Relaxed structures from a DFT study of randomly placed Ni atoms on Al sites in Al3Ni (Pnma); 6.2 per 100 lattice sites, or 8% of the Al sites

They can include metastable forms, forms that only their symmetry keeps from distorting, and reference structures, such as a clean host or a free molecule. Many lattices were held, and may come from another functional. Learned potentials proposed many of the starting structures, and made any amorphous part.

A periodic cell (132 Al and 60 Ni atoms), relaxed in PBEsol with the lattice free:
192
Lattice="13.2917 0.0317 0.0575 -0.0594 -0.0338 -13.9088 0.035 14.5397 0.0351" pbc="T T T"
Ni 9.043 9.037 -13.753
Ni 8.991 1.771 -13.599
Ni 2.385 1.928 -13.471
Al 6.483 5.414 -13.476
Ni 0.041 5.505 -13.509
Ni 2.384 9.085 -13.454
Al 13.105 12.891 -13.459
Al 6.477 12.705 -13.45
Al 4.188 0.378 -13.295
Al 11.034 0.427 -13.344
Al 10.983 3.156 -13.33
Al 4.406 7.665 -13.31
Al 4.379 3.237 -13.246
Al 11.042 7.61 -13.246
Al 4.398 10.448 -13.238
Al 10.941 10.41 -13.19
Al 1.244 0.341 -12.075
Al 7.676 3.174 -12.115
Al 1.001 3.255 -12.064
Al 1.05 7.564 -12.118
Al 7.854 7.65 -12.137
Al 7.77 0.384 -11.987
Ni 12.477 9.087 -11.979
Al 3.201 5.491 -11.925
Ni 9.971 5.776 -11.897
Al 8.033 10.258 -11.876
Ni 5.673 1.767 -11.841
Ni 12.344 1.85 -11.811
Ni 5.808 9.047 -11.848
Al 9.891 12.846 -11.831
Al 3.169 12.675 -11.67
Al 1.247 10.257 -11.49
Ni 0.799 12.62 -11.384
Ni 7.535 12.597 -11.358
Al 11.969 4.373 -11.295
Ni 7.435 5.436 -11.275
Ni 10.017 8.765 -11.306
Al 9.976 1.666 -11.161
Ni 0.882 5.424 -11.121
Al 3.515 8.98 -11.1
Al 5.505 14.036 -11.066
Al 3.336 1.751 -11.024
Al 5.492 6.822 -10.962
Al 12.188 14.094 -11.009
Al 5.414 4.028 -10.882
Al 12.069 7.018 -10.879
Al 12.119 11.181 -10.897
Al 5.581 11.269 -10.948
Al 8.994 4.148 -10.02
Al 8.953 6.881 -9.941
Ni 2.118 14.121 -9.797
Ni 8.783 14.137 -9.811
Al 0.176 1.596 -9.717
Al 2.366 4.046 -9.692
Al 2.171 6.803 -9.727
Al 8.915 11.496 -9.726
Al 6.706 1.741 -9.645
Al 6.63 9.093 -9.564
Ni 13.067 9.131 -9.558
Ni 2.179 11.518 -9.597
Ni 4.348 12.737 -9.488
Ni 10.988 12.7 -9.484
Ni 10.899 5.51 -9.429
Ni 4.242 5.493 -9.324
Ni 8.984 9.168 -9.081
Ni 9.084 1.966 -8.998
Ni 2.351 9.046 -9.034
Al 0.12 12.778 -8.952
Ni 4.584 2.989 -8.908
Al 6.659 5.457 -8.897
Al 6.692 12.863 -8.897
Al 10.923 0.427 -8.751
Ni 2.386 1.847 -8.846
Al 11.191 3.19 -8.833
Al 13.199 5.421 -8.827
Al 4.325 0.441 -8.733
Al 4.415 7.758 -8.666
Al 10.999 7.879 -8.623
Al 4.241 10.488 -8.65
Al 11.058 10.448 -8.535
Al 0.966 10.473 -7.709
Al 1.178 0.328 -7.55
Al 7.893 0.389 -7.621
Al 7.76 3.243 -7.534
Al 7.884 7.754 -7.509
Al 1.086 3.176 -7.443
Al 9.816 5.412 -7.358
Al 1.046 7.722 -7.447
Al 7.863 10.422 -7.413
Al 3.09 12.741 -7.449
Ni 12.395 1.795 -7.274
Al 9.897 12.799 -7.345
Ni 5.822 1.733 -7.219
Al 3.104 5.702 -7.191
Ni 5.71 9.128 -7.178
Ni 12.389 9.087 -7.053
Al 5.336 4.108 -6.777
Ni 0.763 5.412 -6.666
Ni 7.508 5.485 -6.652
Al 3.453 1.927 -6.612
Al 10.035 1.916 -6.578
Ni 9.859 9.046 -6.559
Ni 0.804 12.655 -6.557
Ni 7.57 12.674 -6.613
Al 12.085 4.038 -6.358
Al 12.05 6.818 -6.447
Al 5.554 6.875 -6.381
Al 3.295 8.905 -6.44
Al 5.484 11.366 -6.406
Al 5.542 14.07 -6.398
Al 12.156 14.104 -6.404
Al 12.035 11.214 -6.129
Al 8.846 4.115 -5.167
Ni 2.105 6.931 -5.219
Al 8.897 6.926 -5.223
Al 9.113 11.197 -5.216
Al 2.205 11.309 -5.19
Al 8.834 14.145 -5.181
Al 6.751 1.826 -5.057
Al 2.159 4.192 -5.137
Al 2.159 14.063 -5.104
Al 0.064 1.776 -5.043
Ni 4.251 5.406 -4.975
Al 0.242 9.022 -5.015
Al 6.712 9.09 -4.964
Ni 10.849 5.501 -4.882
Ni 10.831 12.848 -4.902
Ni 4.192 12.734 -4.841
Ni 2.427 1.81 -4.375
Ni 9.094 1.861 -4.332
Al 6.563 5.416 -4.276
Al 13.224 5.658 -4.242
Al 11.156 7.941 -4.205
Ni 9.037 9.063 -4.199
Ni 2.509 9.204 -4.184
Al 6.621 12.697 -4.234
Al 4.45 0.434 -4.087
Al 11.083 0.496 -4.086
Al 4.462 3.194 -4.118
Al 4.319 7.648 -4.054
Al 13.115 12.6 -4.076
Al 11.127 3.271 -3.965
Al 4.484 10.521 -3.998
Ni 11.156 10.561 -3.91
Al 1.287 7.621 -2.958
Al 7.738 0.425 -2.891
Al 1.175 3.154 -2.857
Al 7.758 3.205 -2.849
Al 7.787 7.695 -2.784
Al 7.769 10.487 -2.81
Al 1.156 0.376 -2.73
Al 3.271 5.445 -2.722
Al 9.948 5.519 -2.663
Al 1.197 10.47 -2.7
Al 9.877 12.559 -2.723
Ni 5.735 1.817 -2.584
Ni 12.555 9.019 -2.554
Ni 12.422 1.839 -2.53
Ni 5.748 9.085 -2.543
Al 3.177 12.804 -2.478
Ni 0.935 5.417 -2.123
Ni 7.516 5.448 -2.017
Al 10.176 9.15 -1.978
Ni 7.508 12.722 -1.972
Al 10.018 1.824 -1.912
Ni 0.807 12.656 -1.922
Al 3.365 1.703 -1.8
Al 5.499 6.834 -1.75
Al 3.423 9.114 -1.776
Al 12.079 14.089 -1.769
Al 5.492 4.044 -1.713
Al 12.098 11.278 -1.75
Al 5.483 11.354 -1.666
Al 5.498 14.119 -1.664
Al 12.318 4.091 -1.577
Al 12.312 6.832 -1.624
Al 2.085 4.141 -0.464
Al 8.82 4.075 -0.509
Al 2.116 6.82 -0.511
Al 8.882 6.755 -0.476
Al 8.835 14.116 -0.523
Ni 2.104 14.203 -0.476
Al 0.189 1.58 -0.371
Al 0.138 9.152 -0.365
Al 8.778 11.373 -0.411
Al 6.653 1.765 -0.318
Ni 10.872 5.423 -0.317
Ni 4.187 5.471 -0.27
Al 6.735 9.131 -0.304
Al 2.097 11.502 -0.165
Ni 10.822 12.719 -0.229
Ni 4.202 12.712 -0.122

A periodic cell (132 Al and 60 Ni atoms), relaxed in PBEsol with the lattice free:
192
Lattice="-6.6863 7.2626 -9.3261 6.6508 -7.2492 -9.2905 -13.3282 -7.2481 -0.0197" pbc="T T T"
Al -12.071 -6.868 -16.947
Al -5.494 -4.122 -16.733
Ni -7.599 -5.42 -16.604
Ni -14.159 -5.491 -16.532
Al -3.385 -1.724 -16.529
Ni -5.804 -1.858 -16.157
Ni 0.899 -1.845 -16.097
Al -9.94 -5.39 -15.834
Al -7.773 -3.146 -15.679
Al -1.058 -3.205 -15.55
Al -0.962 -0.489 -15.535
Ni -4.46 -0.326 -14.705
Al 2.115 -3.171 -14.542
Al -11.333 -7.737 -14.396
Al -6.678 -5.475 -14.365
Al -11.258 -3.166 -14.429
Al -4.646 -2.9 -14.392
Ni -9.15 -9.087 -14.308
Al -13.263 -5.501 -14.259
Ni -9.256 -1.782 -14.256
Ni -2.439 -1.855 -14.182
Ni -4.329 -5.411 -13.881
Al -6.797 -8.986 -13.593
Ni -10.927 -5.412 -13.578
Ni 0.091 -1.986 -13.56
Ni -4.212 1.919 -13.598
Ni -6.843 -2.085 -13.528
Al -13.614 -1.636 -13.487
Al -8.95 -6.837 -13.373
Al -8.839 -4.012 -13.426
Al -8.932 0.437 -13.403
Al -2.378 0.428 -13.442
Al -2.386 -6.807 -13.304
Al -2.41 -4.111 -13.309
Al -15.477 -3.979 -13.266
Al -5.569 0.121 -12.6
Al -5.447 -6.77 -12.215
Al 1.203 -6.743 -12.182
Al -5.487 -4.107 -12.219
Al 1.179 -4.05 -12.246
Al -3.51 -9.127 -12.108
Al -12.182 0.576 -12.105
Al -5.559 3.155 -12.126
Al -10.081 -9 -12.019
Al -12.349 -3.958 -12.045
Al -10.105 -1.953 -11.955
Al -3.453 -1.794 -12.045
Al -16.764 -1.528 -12.022
Ni -7.538 1.776 -12.001
Al -12.075 -6.771 -11.894
Ni -14.216 -5.538 -11.913
Ni -7.542 -5.449 -11.944
Ni -0.874 -5.445 -11.942
Ni -5.821 -9.035 -11.377
Ni -12.447 -1.663 -11.427
Ni -3.447 -5.49 -11.33
Ni 3.157 -5.425 -11.331
Ni -5.745 -1.882 -11.295
Al -1.102 -0.581 -11.342
Al -9.884 1.919 -11.256
Al -3.236 1.932 -11.251
Al -9.894 -5.171 -11.208
Al -1.108 -3.211 -11.188
Ni -14.554 -3.117 -11.165
Ni 0.955 -1.846 -11.2
Al -7.761 -0.495 -11.185
Al -14.477 -0.396 -11.163
Al -7.822 -10.419 -11.055
Al -1.2 -7.628 -11.066
Al -7.755 -3.214 -11.09
Al -7.838 4.036 -11.059
Al -7.816 -7.645 -11.038
Al 2.34 -3.37 -9.965
Ni -11.133 -3.196 -9.982
Al -4.497 -0.381 -9.956
Ni -17.946 -0.301 -9.983
Al -4.522 -10.424 -9.921
Al -4.431 -7.592 -9.94
Al 2.293 -7.583 -9.937
Al -4.396 -3.318 -9.945
Al -11.108 -0.513 -9.872
Al -4.475 4.265 -9.899
Al -6.594 1.779 -9.779
Al -11.188 4.139 -9.798
Al -6.449 -12.887 -9.736
Al 0.168 -5.458 -9.705
Al -6.606 -5.444 -9.685
Al -13.166 -5.076 -9.725
Ni -2.46 -1.818 -9.671
Al -13.276 1.927 -9.7
Ni -2.518 -9.038 -9.58
Ni -9.04 -1.803 -9.608
Ni -15.776 -1.696 -9.612
Ni -9.145 5.446 -9.552
Ni -9.095 -9.098 -9.549
Al -11.22 -7.858 -9.509
Ni -10.905 -5.568 -9.136
Al -13.31 -2.14 -9.079
Ni -10.88 1.824 -9.062
Ni -4.229 1.864 -9.099
Ni -4.184 -12.551 -8.971
Al -15.526 -3.965 -8.978
Al -6.705 -1.824 -8.952
Al -2.129 0.475 -8.983
Al -6.704 5.597 -9.009
Al -6.753 -8.998 -8.871
Al -0.145 -9.023 -8.939
Ni -4.199 -5.459 -8.918
Ni 2.504 -5.465 -8.88
Al -2.154 -4.116 -8.85
Al -0.168 -1.884 -8.919
Al -8.754 -11.413 -8.763
Al -8.84 0.447 -8.839
Al -15.681 0.49 -8.835
Al -2.2 -11.244 -8.721
Al -8.934 -6.813 -8.655
Al -2.168 -6.837 -8.674
Al -9.133 -4.083 -8.677
Al -8.849 3.248 -8.69
Al 4.532 -6.861 -8.649
Ni -12.097 -3.927 -7.764
Al -12.262 0.418 -7.637
Al -5.539 0.446 -7.593
Al -5.573 3.198 -7.647
Al -5.552 -11.278 -7.531
Al -5.573 -6.833 -7.51
Al 1.191 -6.838 -7.451
Ni -14.259 -5.393 -7.513
Al -5.528 -4.035 -7.546
Al 1.183 -4.028 -7.51
Al -10.268 -1.936 -7.519
Al -16.74 -1.799 -7.418
Al -3.427 -1.766 -7.45
Al -10.028 -9.22 -7.349
Al -3.454 -9.041 -7.309
Ni -7.507 -5.398 -7.32
Ni -7.538 1.801 -7.297
Al -12.079 -6.357 -7.214
Ni -0.867 -5.421 -7.234
Ni 0.935 -1.687 -6.751
Ni -5.83 -1.789 -6.721
Ni -12.528 -1.737 -6.728
Al -3.207 1.85 -6.716
Ni -5.858 -9.042 -6.622
Al -3.251 -5.411 -6.586
Al -9.864 1.781 -6.636
Ni -9.872 -5.471 -6.523
Al 3.429 -5.549 -6.487
Al -7.866 -3.215 -6.452
Al -1.119 -3.112 -6.49
Al -7.901 -0.453 -6.459
Al -14.547 -0.447 -6.535
Al -14.25 -3.35 -6.396
Al -1.067 -0.257 -6.416
Al -7.781 -10.508 -6.347
Al -7.969 -7.552 -6.284
Al -0.964 -7.725 -6.207
Al -11.305 -3.525 -5.547
Al -10.882 -7.583 -5.251
Al -11.163 -0.485 -5.305
Al -4.472 -0.41 -5.276
Al -4.485 -3.157 -5.246
Al -4.553 -7.674 -5.123
Al 0.18 -5.393 -5.082
Al 2.139 -3.14 -5.123
Ni -9.165 -9.159 -4.967
Al -6.684 -5.501 -4.991
Ni -13.493 -5.444 -5.03
Ni -9.2 -1.864 -4.999
Ni -2.458 -1.759 -5.011
Al -6.648 1.751 -5.036
Ni -4.24 1.824 -4.541
Ni -4.227 -5.396 -4.375
Ni -10.966 -5.481 -4.267
Al -6.812 -1.768 -4.29
Al -0.115 -1.756 -4.303
Al -8.982 -4.202 -4.17
Ni -8.769 -6.827 -4.073
Al -15.561 -4.086 -4.085
Al -2.161 -4.031 -4.141
Al -2.234 0.518 -4.058
Al -12.354 -4.055 -3.062
Al -12.344 -6.821 -2.91
Al -5.539 -3.977 -2.902
Al -3.437 -1.877 -2.758
Ni -7.532 -5.338 -2.558
Ni -14.283 -5.412 -2.499
Ni -5.802 -1.752 -2.056
Ni 0.806 -1.846 -2.124
Al -9.967 -5.698 -1.991
Al -7.869 -3.129 -1.826
Al -1.262 -0.442 -1.781

A periodic cell (132 Al and 60 Ni atoms), relaxed in PBEsol with the lattice free:
192
Lattice="-7.2448 -0.0127 8.3078 -0.0354 14.871 -0.0473 -14.1949 0.0618 -8.08" pbc="T T T"
Al -14.168 5.71 -8.015
Al -13.402 8.042 -6.374
Al -13.278 0.647 -6.293
Ni -15.45 9.525 -6.164
Ni -15.375 2.012 -6.099
Al -12.966 10.667 -6.101
Al -12.867 3.236 -6.044
Al -15.314 11.897 -6.001
Ni -13.053 13.097 -6.03
Al -15.246 4.493 -5.851
Ni -12.979 5.643 -5.925
Ni -15.522 6.939 -5.917
Al -15.735 14.493 -5.801
Al -11.68 14.403 -4.499
Al -9.412 3.41 -4.396
Al -16.609 3.012 -4.057
Al -11.908 7 -4.126
Al -7.135 8.992 -4.06
Al -14.254 9.112 -4.118
Al -7.139 12.712 -4.062
Ni -11.86 1.941 -4.032
Ni -9.627 5.725 -3.968
Al -9.647 8.168 -4.049
Ni -11.881 9.404 -4.045
Al -16.565 10.543 -4.034
Al -9.202 10.744 -4.004
Ni -9.567 13.125 -4.046
Al -9.423 0.803 -3.851
Al -14.327 1.585 -3.946
Al -7.059 2.277 -3.907
Ni -16.645 5.448 -3.948
Al -14.35 6.086 -3.877
Al -11.741 11.789 -3.913
Ni -16.524 12.934 -3.933
Al -14.139 13.039 -3.941
Al -11.963 4.395 -3.84
Al -16.627 7.87 -3.806
Ni -16.831 0.623 -3.744
Al -7.98 6.809 -2.533
Al -5.893 10.756 -2.365
Al -15.232 14.541 -2.167
Al -12.557 0.544 -2.125
Ni -8.404 9.314 -2.057
Ni -15.425 9.417 -2.071
Al -13.22 10.641 -2.094
Al -8.257 14.303 -2.063
Al -5.797 0.701 -1.957
Al -10.584 2.435 -2.015
Ni -5.857 3.085 -1.985
Al -8.112 4.222 -2.004
Al -15.634 4.454 -1.975
Al -3.656 5.527 -2.05
Al -17.846 6.075 -1.957
Al -17.754 13.781 -2.036
Ni -8.311 1.81 -1.88
Al -17.917 1.996 -1.909
Al -13.302 3.123 -1.894
Ni -13.04 5.563 -1.882
Ni -5.973 5.682 -1.869
Al -10.618 5.753 -1.911
Al -5.76 8.125 -1.903
Al -10.81 9.347 -1.931
Al -3.582 12.677 -1.878
Al -10.741 13.239 -1.941
Ni -15.538 2.058 -1.824
Ni -15.511 6.824 -1.829
Al -17.844 9.428 -1.781
Ni -13.116 13.055 -1.808
Ni -6.043 13.137 -1.832
Al -13.342 7.959 -1.741
Al -15.756 11.812 -1.708
Al -8.213 11.754 -1.587
Al -18.849 11.6 -0.41
Al -2.173 0.652 -0.212
Al -19.046 4.238 -0.173
Ni -11.857 1.973 -0.067
Ni -2.349 5.574 -0.076
Al -9.157 7.98 -0.146
Ni -4.694 9.265 -0.051
Al -16.669 0.611 0.037
Ni -4.546 1.831 -0.015
Al -5.045 4.197 0.032
Al -11.954 4.354 0.041
Al -4.633 6.814 0.016
Al -2.144 8.025 0.005
Al -7.104 9.725 -0.041
Al -14.187 1.446 0.099
Al -6.975 2.007 0.074
Ni -16.867 5.579 0.101
Al -14.449 5.725 0.139
Ni -12.048 9.391 0.129
Al -14.435 9.783 0.092
Ni -9.543 13.035 0.059
Al -9.46 0.618 0.162
Ni -19.117 1.837 0.212
Ni -9.66 5.691 0.211
Al -7.284 5.749 0.153
Al -11.731 6.949 0.2
Al -16.401 7.98 0.155
Ni -19.265 9.274 0.236
Ni -16.79 10.457 0.168
Al -9.754 10.604 0.245
Al -2.697 10.765 0.222
Al -5.361 11.686 0.161
Al -12.127 11.828 0.151
Ni -16.781 13.116 0.167
Ni -2.334 13.174 0.171
Al -14.409 13.479 0.173
Al -4.61 14.315 0.17
Al -12.006 14.474 0.22
Al -16.491 3.208 0.295
Al -9.408 3.315 0.26
Al -7.188 13.834 0.331
Al -19.039 14.191 0.316
Al -2.608 3.227 0.427
Al -18.919 6.885 0.392
Al -6.176 8.024 1.727
Al -15.471 11.669 1.849
Ni -6.016 0.668 1.886
Al -13.268 8.04 1.918
Ni -8.457 1.935 2.009
Al -13.409 3.24 2.032
Ni -13.059 5.626 2.045
Ni -5.793 5.6 2.035
Al -3.446 5.678 2.035
Ni -8.327 9.342 2.005
Al -8.281 11.995 2.006
Al -10.885 1.912 2.129
Ni -15.526 4.433 2.066
Ni -8.312 4.526 2.112
Al -3.64 9.008 2.102
Al -17.873 9.428 2.137
Al -17.967 12.432 2.08
Al -3.626 12.701 2.105
Ni -5.92 12.927 2.138
Al -3.702 1.4 2.177
Al -17.894 1.647 2.208
Al -17.832 5.29 2.221
Al -10.727 9.137 2.201
Ni -15.49 9.213 2.203
Ni -13.078 12.973 2.215
Al -10.645 13.343 2.151
Ni -15.493 1.78 2.254
Al -10.739 5.218 2.28
Al -8.679 6.891 2.283
Al -15.935 14.277 2.287
Ni -8.444 14.349 2.322
Al -6.267 3.137 2.376
Al -13.172 10.565 2.356
Al -13.375 0.485 2.531
Al -15.341 6.674 2.681
Al -6.191 10.598 2.665
Al -7.232 1.036 3.924
Al -11.392 11.447 3.936
Al -5.035 14.408 3.878
Al -9.135 3.165 3.959
Al -5.03 6.945 4.011
Ni -4.942 1.96 4.138
Al -4.654 4.362 4.109
Al -7.221 5.39 4.061
Al -7.26 8.473 4.079
Al -9.76 0.521 4.181
Ni -11.994 1.614 4.202
Ni -14.344 4.838 4.22
Al -12.599 6.684 4.188
Ni -12.066 9.178 4.234
Ni -4.79 9.311 4.2
Al -8.809 10.659 4.216
Ni -7.179 12.552 4.198
Al -12.024 4.053 4.337
Ni -9.617 5.515 4.332
Ni -9.695 12.971 4.281
Al -4.643 11.85 4.424
Al -12.063 14.024 4.415
Al -10.014 7.903 4.455
Al -6.278 3.129 5.737
Al -6.511 10.68 5.693
Ni -8.349 1.73 6.029
Al -8.31 13.979 5.987
Ni -8.378 9.045 6.078
Al -10.755 2.229 6.195
Ni -6.041 5.555 6.192
Al -8.364 6.71 6.164
Al -10.648 9.759 6.224
Ni -5.853 13.079 6.238
Al -6.047 0.568 6.386
Al -8.599 4.146 6.422
Al -6.022 8.033 6.412
Ni -8.643 11.561 6.556
Al -7.391 9.889 8.088
Al -7.28 2.328 8.167
Al -7.219 12.843 8.193
